Relaxed crystal structures

CuSc2Se4 (Fd-3m), relaxed in r2SCAN:
{"group": "Fd-3m", "origin": 2, "cell": {"a": 10.884}, "sites": [["Cu", "8a", 0.125, 0.125, 0.125], ["Sc", "16d", 0.5, 0.5, 0.5], ["Se", "32e", 0.2526, 0.2526, 0.2526]]}

CsCu2Sc3Se6 (C2/m), relaxed in r2SCAN:
{"group": "C2/m", "cell": {"a": 16.641, "b": 3.901, "c": 9.803, "beta": 113.16}, "sites": [["Cs", "2a", 0, 0, 0], ["Cu", "4i", 0.2848, 0, 0.0858], ["Sc", "2c", 0, 0, 0.5], ["Sc", "4i", 0.2857, 0, 0.3649], ["Se", "4i", 0.1433, 0, 0.433], ["Se", "4i", 0.2929, 0, 0.8469], ["Se", "4i", 0.4279, 0, 0.2965]]}
